Relaxed structures from a DFT study of an O vacancy near the interface of amorphous HfO2 on amorphous InGa3Zn2O8

They can include metastable forms and reference structures, such as a clean host or a free molecule. Learned potentials proposed many of the starting structures, and made any amorphous part.

A periodic cell (Ga30Hf40In10O159Zn20), relaxed in r2SCAN:
259
Lattice="11 0 0 0 11 0 0 0 25.96" pbc="T T T"
O 6.283 8.377 0.011
Ga 0.861 4.837 0.195
O 0.633 1.33 0.385
Ga 1.81 9.35 0.557
O 4.512 5.729 0.732
O 4.281 10.976 0.664
O 0.517 8.057 0.825
O 3.447 8.444 0.917
Zn 4.766 1.877 0.986
O 10.27 5.825 0.952
In 9.737 2.425 1.095
O 7.692 9.953 1.322
Zn 7.28 0.843 1.716
O 1.83 5.5 1.68
O 7.176 5.852 1.708
Zn 7.073 7.959 1.796
In 9.785 9.8 1.829
O 1.042 10.36 1.943
Ga 1.406 1.285 2.138
O 6.216 2.606 2.137
Zn 5.709 4.562 2.084
Ga 4.499 9.76 2.099
O 3.16 2.019 2.184
Ga 0.506 6.765 2.27
O 9.028 7.773 2.335
O 0.59 3.025 2.392
O 9.339 0.847 2.473
O 8.888 3.708 2.548
Ga 8.892 5.594 2.527
In 3.468 6.755 2.473
Zn 2.634 3.833 2.707
O 5.228 8.065 2.875
O 5.77 0.043 2.99
O 1.708 7.844 3.16
O 4.244 4.89 3.382
O 3.341 10.156 3.482
Zn 7.548 2.854 3.623
O 10.588 5.787 3.562
Zn 4.055 0.999 3.71
Ga 1.503 9.649 3.74
Ga 0.173 4.063 3.899
O 10.316 9.627 3.984
O 1.177 0.747 4.073
O 8.166 6.035 4.283
In 10.088 0.788 4.507
In 9.07 7.928 4.492
Ga 6.747 10.625 4.471
O 1.907 4.263 4.573
Ga 5.453 7.857 4.736
O 7.109 8.861 4.689
O 8.021 0.951 4.938
O 3.474 6.885 4.881
O 10.236 2.961 5.037
O 6.601 3.541 5.096
Ga 3.477 5.037 5.182
O 3.691 1.949 5.28
Ga 7.219 5.171 5.554
O 1.64 9.311 5.604
O 5.896 6.411 5.742
O 5.878 0.198 5.991
In 1.914 1.211 6.031
Ga 2.766 8.004 6.144
Zn 5.065 2.89 6.178
O 9.772 7.867 6.444
O 4.583 8.658 6.365
O 10.821 0.302 6.551
Zn 0.026 9.298 6.683
Ga 7.459 1.078 6.767
Ga 10.453 3.391 6.809
O 4.091 4.518 6.86
Ga 4.745 10.344 7.13
O 1.055 2.623 7.316
O 10.551 5.135 7.308
O 7.949 5.163 7.272
O 3.045 0.001 7.42
Zn 5.675 7.172 7.464
O 6.316 2.295 7.566
O 9.101 2.285 7.567
Ga 9.138 6.595 7.622
O 2.063 7.412 7.733
O 8.328 10.728 7.784
Ga 9.944 0.604 8.207
O 7.451 7.642 8.181
Zn 0.898 5.897 8.356
O 5.788 10.365 8.634
In 7.708 3.571 8.664
O 0.389 9.815 8.668
Ga 4.242 4.664 8.811
Ga 7.459 9.387 8.824
Ga 2.199 10.329 8.924
Zn 1.76 2.692 9.024
O 4.622 6.612 8.96
Zn 5.439 1.53 9.163
O 3.761 2.869 9.155
O 10.188 6.887 9.234
Ga 2.914 7.366 9.454
O 6.031 4.538 9.631
O 2.371 5.474 9.624
O 3.48 9.168 9.575
O 1.933 0.79 9.971
O 9.897 0.963 10.045
Ga 10.747 8.643 10.008
O 7.152 2.006 10.067
O 8.957 9.241 10.149
In 6.599 6.539 10.285
O 8.873 4.069 10.451
O 6.479 8.792 10.472
O 1.381 7.862 10.599
Ga 4.901 9.867 10.64
O 1.093 3.187 10.749
Ga 9.287 5.91 10.716
O 4.814 0.691 10.76
Ga 8.313 0.988 11.023
Zn 0.484 0.467 11.152
In 3.309 2.002 11.198
Ga 1.795 4.843 11.413
Zn 7.151 3.464 11.497
O 3.501 4.027 11.7
O 10.85 5.399 11.681
Ga 7.931 9.014 11.689
O 5.152 6.656 11.819
O 0.096 9.627 11.855
In 10.242 3.2 12.004
O 7.652 10.747 12.233
O 4.618 9.394 12.389
O 8.311 2.134 12.52
Ga 4.721 5.061 12.494
Ga 1.158 8.076 12.481
O 10.964 1.334 12.82
O 2.09 6.339 12.797
O 2.803 0.954 12.93
O 6.221 4.12 12.972
O 7.683 7.925 13.083
Zn 5.723 8.005 13.161
O 1.257 3.773 13.315
O 10.63 7.488 13.455
Zn 10.407 10.429 13.473
Zn 3.514 10.243 13.609
O 9.687 4.222 13.825
Hf 0.217 5.565 13.855
O 2.159 8.65 14.025
Hf 7.411 0.887 14.111
Hf 1.554 1.992 14.078
O 4.283 5.266 14.346
Zn 8.963 7.528 14.512
O 5.719 2.058 14.718
Hf 3.182 6.948 14.696
O 8.92 10.709 14.701
O 4.958 7.944 14.936
Hf 5.718 4.054 15.039
O 0.531 10.797 15.059
O 1.646 5.715 15.347
O 6.133 10.639 15.267
O 8.467 2.164 15.356
O 3.027 2.47 15.486
O 3.328 10.586 15.515
O 7.303 5.103 15.601
O 10.055 5.99 15.622
O 0.409 2.196 15.75
Hf 9.118 4.131 15.81
Hf 9.942 0.86 16.102
Hf 4.59 1.017 16.114
O 7.966 8.012 16.061
Hf 1.593 9.477 16.137
Hf 6.148 8.894 16.424
O 2.732 7.696 16.588
O 0.012 8.137 16.701
O 5.39 3.946 17.028
O 10.942 4.133 17.041
Hf 1.819 3.003 17.145
Hf 0.679 6.226 17.072
O 5.481 7.19 17.537
O 10.082 10.398 17.497
O 5.937 1.205 17.615
O 8.416 4.266 17.72
Hf 9.13 8.506 17.72
Hf 6.822 5.616 17.809
O 9.516 1.841 17.882
O 3.485 1.883 17.883
O 4.925 9.716 17.936
O 7.47 9.683 17.923
O 2.135 10.13 17.879
O 2.174 4.84 18
Hf 3.685 8.077 18.438
O 1.034 1.803 18.562
O 8.235 6.852 18.63
Hf 5.263 2.84 18.806
Hf 10.044 3.653 18.893
O 10.743 5.771 18.896
O 1.651 7.518 18.97
Hf 6.391 10.937 19.226
Hf 10.05 0.424 19.256
Hf 2.655 0.512 19.318
O 6.056 4.766 19.427
O 10.127 8.445 19.529
O 3.831 6.455 19.674
O 6.904 2.094 19.797
Hf 1.77 5.626 19.916
O 4.61 0.934 19.991
O 3.233 9.42 20.088
O 8.345 10.812 20.127
O 0.759 10.791 20.17
O 0.714 3.91 20.32
O 8.837 4.535 20.252
O 4.166 3.44 20.431
Hf 9.454 6.507 20.429
O 9.837 2.093 20.462
Hf 0.96 8.774 20.506
O 6.123 9.746 20.94
O 2.342 1.611 21.137
Hf 4.731 5.318 21.185
Hf 7.613 3.249 21.284
O 0.399 6.795 21.256
O 8.036 7.682 21.297
Hf 0.538 2.303 21.535
O 2.645 5.588 21.742
Hf 8.09 9.624 21.808
Hf 4.351 9.041 21.867
O 10.254 9.469 21.926
Hf 4.196 2.007 22.001
O 6.632 4.893 21.979
O 5.284 7.177 22.014
O 2.269 8.435 22.15
O 6.217 2.135 22.499
O 9.137 5.717 22.458
O 4.207 10.959 22.519
O 8.696 2.812 22.94
O 4.232 3.97 22.902
Hf 7.234 6.667 22.939
O 0.464 3.481 23.13
Hf 1.62 6.755 23.077
O 0.415 0.931 23.231
O 7.203 8.692 23.493
O 8.656 10.758 23.49
Hf 10.648 10.146 23.737
Hf 9.64 4.388 23.878
O 3.159 1.71 24.02
O 0.309 8.195 23.96
O 4.274 8.917 24.015
Hf 7.099 2.19 24.402
O 3.095 6.356 24.402
O 0.307 5.785 24.517
O 5.789 5.956 24.461
Hf 3.915 10.856 24.559
O 6.062 0.3 24.684
Hf 1.259 2.174 24.665
O 8.478 6.551 24.726
Hf 4.135 4.473 24.79
O 1.917 10.283 24.955
O 8.012 3.923 25.056
Hf 7.487 9.948 25.154
O 5.413 2.99 25.398
Hf 4.628 7.447 25.358
Hf 10.183 7.35 25.398
O 10.661 3.489 25.526
O 2.322 3.816 25.474
O 9.591 9.406 25.505
Zn 7.19 5.479 25.81
O 8.202 1.272 25.885

A periodic cell (Ga30Hf40In10O159Zn20, charge +2), relaxed in r2SCAN:
259
Lattice="11 0 0 0 11 0 0 0 25.96" pbc="T T T"
O 6.243 8.414 0.001
Ga 0.842 4.872 0.174
O 0.592 1.357 0.397
Ga 1.782 9.372 0.549
O 4.286 10.994 0.68
O 4.474 5.752 0.753
O 0.478 8.092 0.857
O 3.413 8.463 0.931
Zn 4.737 1.905 0.959
O 10.238 5.856 0.959
In 9.721 2.446 1.097
O 7.669 9.98 1.31
Zn 7.248 0.85 1.721
O 1.784 5.521 1.687
O 7.144 5.842 1.678
Zn 7.043 7.97 1.753
In 9.756 9.822 1.814
O 1.015 10.381 1.942
Zn 5.647 4.581 2.025
Ga 1.374 1.299 2.129
Ga 4.488 9.764 2.101
O 3.119 2.048 2.162
O 6.176 2.624 2.155
Ga 0.471 6.785 2.285
O 8.969 7.799 2.33
O 0.562 3.034 2.445
O 9.311 0.872 2.498
Ga 8.855 5.646 2.491
In 3.435 6.767 2.452
O 8.933 3.751 2.597
Zn 2.534 3.851 2.713
O 5.235 8.059 2.858
O 5.759 0.044 3.029
O 1.676 7.842 3.208
O 4.192 4.847 3.385
O 3.317 10.172 3.478
Zn 4.019 1.023 3.638
Zn 7.516 2.927 3.564
O 10.515 5.845 3.59
Ga 1.471 9.662 3.715
Ga 0.058 4.088 3.912
O 10.304 9.615 3.99
O 1.141 0.752 4.073
O 8.057 6.089 4.24
In 10.06 0.788 4.514
In 9.044 7.936 4.481
Ga 6.703 10.604 4.522
O 1.787 4.386 4.608
Ga 5.465 7.761 4.699
O 3.531 6.908 4.827
O 7.063 8.84 4.796
O 8.016 0.879 4.998
O 10.205 3.005 5.142
O 6.664 3.52 5.143
Ga 3.433 5.031 5.135
O 3.625 2.034 5.205
Ga 7.28 5.169 5.572
O 1.659 9.392 5.611
O 5.849 6.301 5.789
O 5.814 0.287 6.018
In 1.924 1.097 5.999
Zn 5.213 2.549 5.981
Ga 2.766 8.034 6.057
O 4.571 8.68 6.327
O 9.734 7.846 6.468
O 10.766 0.237 6.556
Zn 0.028 9.252 6.664
Ga 7.534 1.077 6.811
Ga 10.498 3.25 6.933
O 3.478 4.745 6.999
Ga 4.732 10.335 7.144
O 8.226 5.143 7.193
O 1.117 2.456 7.331
Zn 5.533 7.237 7.393
O 3.055 0.03 7.476
O 9.079 2.202 7.621
O 6.328 2.302 7.568
Zn 1.66 5.354 7.592
O 2.001 7.334 7.588
Ga 9.016 6.75 7.739
O 8.293 10.661 7.814
O 10.845 4.796 7.927
Ga 9.948 0.47 8.241
O 7.325 7.569 8.28
In 7.703 3.618 8.634
O 0.352 9.813 8.725
O 5.754 10.257 8.651
Ga 4.144 4.668 8.847
O 4.491 6.742 8.896
Ga 7.425 9.367 8.87
Ga 2.158 10.382 8.964
Zn 1.806 2.61 9.065
Zn 5.464 1.565 9.171
O 3.793 2.833 9.207
O 10.005 6.872 9.306
O 6 4.69 9.421
Ga 2.722 7.355 9.373
O 2.469 5.428 9.641
O 3.37 9.156 9.591
Ga 10.484 5.096 9.874
O 9.844 0.917 10.05
Ga 10.677 8.54 10.039
O 1.936 0.832 10.079
O 7.122 2.158 10.117
In 6.225 6.649 10.116
O 8.909 9.221 10.154
O 8.85 4.275 10.329
O 0.695 3.483 10.397
O 6.462 8.727 10.522
O 1.313 7.785 10.59
Ga 4.843 9.788 10.628
O 4.921 0.609 10.735
Ga 8.261 1.041 11.01
Zn 0.407 0.356 11.128
In 3.469 1.884 11.284
Ga 1.844 4.813 11.455
Zn 7.363 3.624 11.569
O 3.492 3.924 11.702
O 0.034 5.458 11.657
Ga 7.934 9.047 11.73
O 5.175 6.556 11.861
O 0.056 9.548 11.863
In 10.287 3.157 12.116
O 7.602 10.784 12.217
O 4.601 9.297 12.37
O 8.389 2.164 12.497
Ga 4.699 4.969 12.545
Ga 1.175 8.023 12.489
O 0.008 1.262 12.781
O 2.189 6.321 12.831
O 2.874 0.879 12.97
O 6.232 4.068 12.958
O 7.72 7.826 13.006
O 1.258 3.655 13.192
Zn 5.761 7.945 13.169
O 10.678 7.459 13.508
Zn 10.447 10.377 13.506
Zn 3.567 10.145 13.658
O 9.699 4.256 13.812
Hf 0.259 5.55 13.846
O 2.16 8.624 14.039
Hf 7.396 0.867 14.136
Hf 1.562 1.878 14.102
O 4.32 5.223 14.376
Zn 8.961 7.432 14.509
O 5.708 2.046 14.73
Hf 3.205 6.921 14.721
O 8.951 10.717 14.684
O 4.979 7.928 14.922
O 0.614 10.885 15.046
Hf 5.793 4.041 15.069
O 6.158 10.624 15.246
O 8.441 2.166 15.346
O 1.67 5.649 15.348
O 2.987 2.412 15.488
O 3.361 10.536 15.537
O 7.369 5.098 15.592
O 10.096 5.962 15.621
O 0.32 2.308 15.676
Hf 9.184 4.101 15.843
O 7.985 8.008 16.039
Hf 9.949 0.887 16.096
Hf 4.584 1.004 16.132
Hf 1.588 9.472 16.157
Hf 6.169 8.883 16.437
O 2.724 7.683 16.592
O 0.025 8.129 16.686
O 5.417 3.965 17.03
Hf 1.815 3.023 17.138
O 10.967 4.146 17.092
Hf 0.708 6.224 17.084
O 5.497 7.194 17.529
O 10.14 10.404 17.459
O 5.948 1.217 17.603
O 8.44 4.276 17.724
Hf 9.151 8.513 17.706
Hf 6.846 5.623 17.821
O 3.498 1.901 17.876
O 9.516 1.851 17.864
O 4.947 9.725 17.931
O 7.499 9.7 17.895
O 2.162 10.11 17.884
O 2.2 4.846 18.008
Hf 3.69 8.09 18.447
O 1.043 1.784 18.505
O 8.251 6.87 18.628
Hf 5.27 2.85 18.81
Hf 10.054 3.663 18.923
O 10.757 5.79 18.909
O 1.661 7.528 18.975
Hf 10.062 0.421 19.235
Hf 6.403 10.949 19.216
Hf 2.67 0.521 19.312
O 6.087 4.768 19.438
O 10.134 8.475 19.518
O 3.844 6.466 19.668
O 6.911 2.107 19.793
Hf 1.777 5.635 19.924
O 4.62 0.952 19.981
O 3.247 9.436 20.089
O 8.352 10.822 20.107
O 0.769 10.807 20.161
O 0.733 3.906 20.316
O 8.854 4.554 20.278
O 9.87 2.087 20.437
O 4.175 3.461 20.431
Hf 9.457 6.535 20.439
Hf 0.965 8.793 20.506
O 6.122 9.769 20.923
O 2.351 1.618 21.12
Hf 4.727 5.342 21.191
Hf 7.582 3.287 21.279
O 0.396 6.816 21.263
O 8.036 7.709 21.301
Hf 0.548 2.294 21.536
O 2.647 5.621 21.748
Hf 8.084 9.654 21.8
Hf 4.356 9.068 21.87
O 10.252 9.49 21.925
Hf 4.195 2.027 22
O 6.621 4.928 21.994
O 5.273 7.203 22.017
O 2.266 8.464 22.149
O 6.208 2.167 22.503
O 9.127 5.758 22.49
O 4.217 10.985 22.529
O 8.698 2.819 22.907
O 4.216 3.986 22.898
Hf 7.219 6.709 22.945
O 0.478 3.487 23.129
Hf 1.609 6.79 23.077
O 0.418 0.949 23.233
O 7.146 8.745 23.466
O 8.646 10.781 23.49
Hf 10.637 10.171 23.735
Hf 9.659 4.377 23.838
O 3.157 1.738 24.031
O 0.318 8.231 23.981
O 4.241 8.94 24.022
Hf 7.095 2.225 24.399
O 3.067 6.368 24.416
O 0.282 5.812 24.513
O 5.753 5.98 24.468
Hf 3.915 10.882 24.564
O 6.059 0.339 24.697
Hf 1.255 2.187 24.675
O 8.419 6.684 24.75
Hf 4.113 4.492 24.778
O 8.014 3.973 25.008
O 1.91 10.335 24.971
Hf 7.469 9.963 25.136
O 5.413 3.032 25.412
Hf 10.163 7.38 25.397
Hf 4.597 7.47 25.353
O 10.648 3.516 25.529
O 2.305 3.836 25.484
O 9.58 9.444 25.508
Zn 7.186 5.511 25.775
O 8.186 1.339 25.911

A periodic cell (Ga30Hf40In10O159Zn20, charge +2), relaxed in r2SCAN:
259
Lattice="11 0 0 0 11 0 0 0 25.96" pbc="T T T"
O 6.305 8.4 0
Ga 0.873 4.862 0.199
O 0.595 1.318 0.365
Ga 1.81 9.347 0.556
O 4.502 5.748 0.74
O 4.288 10.992 0.662
O 0.589 7.999 0.795
O 3.456 8.465 0.922
Zn 4.744 1.898 0.979
O 10.258 5.836 0.964
In 9.695 2.455 1.072
O 7.679 9.97 1.342
Zn 7.252 0.861 1.721
O 1.81 5.506 1.709
O 7.168 5.872 1.694
Zn 7.081 7.975 1.777
In 9.763 9.845 1.838
O 0.999 10.355 1.936
Ga 1.366 1.292 2.108
O 6.203 2.628 2.139
Zn 5.684 4.583 2.052
Ga 4.492 9.777 2.095
O 3.122 2.019 2.162
Ga 0.483 6.783 2.286
O 9.052 7.807 2.325
O 0.551 3.026 2.381
O 9.312 0.887 2.478
Ga 8.879 5.621 2.505
In 3.446 6.775 2.453
O 8.899 3.733 2.585
Zn 2.579 3.83 2.678
O 5.231 8.083 2.855
O 5.75 0.066 2.998
O 1.673 7.87 3.182
O 4.203 4.867 3.352
O 3.319 10.173 3.473
Zn 7.514 2.888 3.62
O 10.551 5.818 3.587
Zn 4.028 1.019 3.683
Ga 1.48 9.686 3.727
Ga 0.091 4.067 3.863
O 10.27 9.67 4.028
O 1.143 0.78 4.064
O 8.106 6.093 4.241
In 10.056 0.829 4.497
In 9.048 7.955 4.479
Ga 6.728 10.657 4.474
O 1.824 4.247 4.576
Ga 5.459 7.886 4.695
O 7.098 8.898 4.718
O 3.459 6.878 4.817
O 7.998 0.985 4.954
O 10.179 3.006 5.07
O 6.582 3.564 5.121
Ga 3.41 5.03 5.098
O 3.675 2.008 5.235
Ga 7.173 5.22 5.504
O 1.586 9.346 5.592
O 5.865 6.46 5.751
O 5.853 0.238 5.995
In 1.879 1.357 5.985
Ga 2.724 8.028 6.018
Zn 5.032 2.926 6.163
O 4.517 8.71 6.281
O 9.724 7.878 6.467
O 10.794 0.384 6.567
Zn 10.955 9.357 6.618
Ga 7.43 1.106 6.765
Ga 10.352 3.407 6.841
O 3.949 4.538 6.8
Ga 4.687 10.384 7.087
O 7.985 5.181 7.181
O 1.031 2.763 7.312
O 2.997 0.076 7.355
Zn 5.528 7.278 7.413
O 6.268 2.298 7.578
O 9.027 2.332 7.64
O 10.459 5.092 7.597
Ga 9.085 6.628 7.642
O 2.019 7.353 7.595
O 8.274 10.76 7.811
Zn 1.159 5.677 7.934
Ga 9.908 0.617 8.216
O 7.365 7.569 8.266
In 7.558 3.705 8.598
O 0.318 9.84 8.636
O 5.713 10.194 8.597
Ga 4.072 4.663 8.701
Ga 7.419 9.372 8.819
Ga 2.127 10.385 8.821
O 4.473 6.764 8.921
Zn 1.689 2.607 9.036
O 3.696 2.84 9.092
Zn 5.449 1.677 9.198
O 5.833 4.655 9.292
O 9.955 7.083 9.328
Ga 2.756 7.414 9.367
O 2.359 5.416 9.507
O 3.326 9.201 9.541
O 1.908 0.771 9.956
O 9.936 1.03 10.047
Ga 10.672 8.766 10.037
In 6.341 6.548 10.062
O 7.194 2.345 10.169
O 8.871 9.414 10.157
O 8.138 5.092 10.515
O 1.261 7.761 10.54
O 6.443 8.72 10.489
Ga 4.842 9.838 10.527
Ga 9.759 5.851 10.607
O 4.857 0.669 10.653
O 1.248 3.091 10.853
Ga 8.316 1.128 10.95
In 3.352 2.013 11.133
Zn 0.517 0.428 11.185
Ga 1.939 4.827 11.351
O 3.619 4.055 11.621
O 10.978 5.123 11.636
Ga 7.828 9.204 11.691
Zn 7.438 3.684 11.798
O 0.061 9.578 11.813
O 5.491 6.439 11.915
O 7.482 10.957 12.149
In 10.582 2.97 12.337
O 4.544 9.271 12.273
O 8.616 2.211 12.434
Ga 1.164 8.012 12.43
Ga 4.872 4.901 12.577
O 2.092 6.271 12.727
O 3.108 1.032 12.901
O 0.287 1.111 12.995
O 7.758 8.022 13.019
Zn 5.769 7.975 13.095
O 6.146 3.72 13.16
O 10.6 7.331 13.265
O 1.302 3.647 13.503
Zn 3.527 10.204 13.527
Zn 10.389 10.351 13.474
O 9.667 4.244 13.796
Hf 0.265 5.485 13.888
O 2.158 8.611 13.951
Hf 7.362 0.921 14.119
Hf 1.958 1.891 14.261
O 4.267 5.255 14.314
Zn 9.049 7.588 14.46
O 8.837 10.737 14.613
Hf 3.195 6.938 14.655
O 4.983 7.906 14.859
O 5.73 1.887 15.017
O 0.24 10.405 15.174
O 6.169 10.497 15.184
O 8.549 2.164 15.309
Hf 5.354 3.833 15.26
O 1.657 5.747 15.326
O 3.003 10.911 15.309
O 3.24 2.842 15.537
O 10.041 5.964 15.588
O 7.073 4.943 15.66
Hf 8.942 4.171 15.758
O 0.728 1.825 15.878
O 8.075 8.009 16.031
Hf 9.964 0.802 16.083
Hf 1.582 9.415 16.181
Hf 4.702 0.596 16.318
Hf 6.199 8.75 16.356
O 2.764 7.689 16.548
O 0.01 8.079 16.8
O 10.964 4.025 16.933
Hf 0.632 6.149 17.057
Hf 1.884 2.97 17.22
O 5.295 3.982 17.241
O 4.703 9.759 17.386
O 9.908 10.388 17.542
O 5.508 7.182 17.561
O 6.039 1.139 17.729
O 8.437 4.267 17.712
Hf 9.093 8.479 17.786
O 3.518 1.749 17.878
O 9.601 1.838 17.854
Hf 6.791 5.535 17.883
O 2.078 10.162 17.884
O 2.152 4.839 17.994
O 7.319 9.554 18.022
Hf 3.693 8.041 18.418
O 1.072 1.817 18.689
O 8.209 6.807 18.659
Hf 5.287 2.767 18.904
Hf 10.091 3.634 18.862
O 10.749 5.74 18.868
O 1.706 7.534 19.01
Hf 10.177 0.462 19.247
Hf 6.58 -0.001 19.375
Hf 2.709 0.476 19.374
O 6.15 4.674 19.554
O 3.874 6.388 19.63
O 10.12 8.388 19.566
O 6.994 2.071 19.861
Hf 1.807 5.633 19.923
O 4.687 0.93 20.033
O 3.495 9.423 19.985
O 8.878 4.498 20.231
O 0.833 10.73 20.188
O 8.484 10.801 20.157
O 0.746 3.935 20.326
Hf 9.458 6.46 20.441
O 9.891 2.093 20.466
O 4.154 3.428 20.457
Hf 0.903 8.734 20.54
O 6.231 9.792 21.019
O 2.377 1.588 21.16
Hf 4.749 5.31 21.217
Hf 7.639 3.3 21.32
O 0.407 6.755 21.272
O 8.084 7.675 21.326
Hf 0.582 2.337 21.538
O 2.682 5.609 21.745
Hf 4.418 9.048 21.859
Hf 8.189 9.612 21.861
O 5.323 7.187 22
O 10.326 9.454 21.967
Hf 4.209 2.012 22.054
O 6.634 4.9 22.056
O 2.322 8.433 22.075
O 9.138 5.674 22.439
O 6.225 2.153 22.516
O 4.218 10.958 22.526
O 4.233 3.982 22.922
O 8.697 2.832 22.976
Hf 7.267 6.673 22.954
O 0.478 3.499 23.145
Hf 1.656 6.772 23.083
O 0.454 0.95 23.23
O 7.277 8.694 23.526
O 8.728 10.762 23.522
Hf 10.722 10.168 23.784
Hf 9.649 4.405 23.913
O 3.178 1.715 24.043
O 0.361 8.206 23.973
O 4.289 8.914 24.01
Hf 7.099 2.2 24.415
O 3.118 6.367 24.407
O 0.334 5.797 24.521
O 5.808 5.972 24.481
Hf 3.927 10.851 24.561
O 6.072 0.303 24.673
Hf 1.267 2.196 24.673
O 8.53 6.487 24.712
Hf 4.141 4.492 24.809
O 1.912 10.285 24.954
O 8.06 3.884 25.143
Hf 7.518 9.982 25.169
O 5.425 3.01 25.412
Hf 10.209 7.363 25.401
Hf 4.654 7.465 25.365
O 10.689 3.507 25.542
O 2.339 3.827 25.502
O 9.633 9.412 25.544
Zn 7.208 5.464 25.805
O 8.193 1.242 25.89
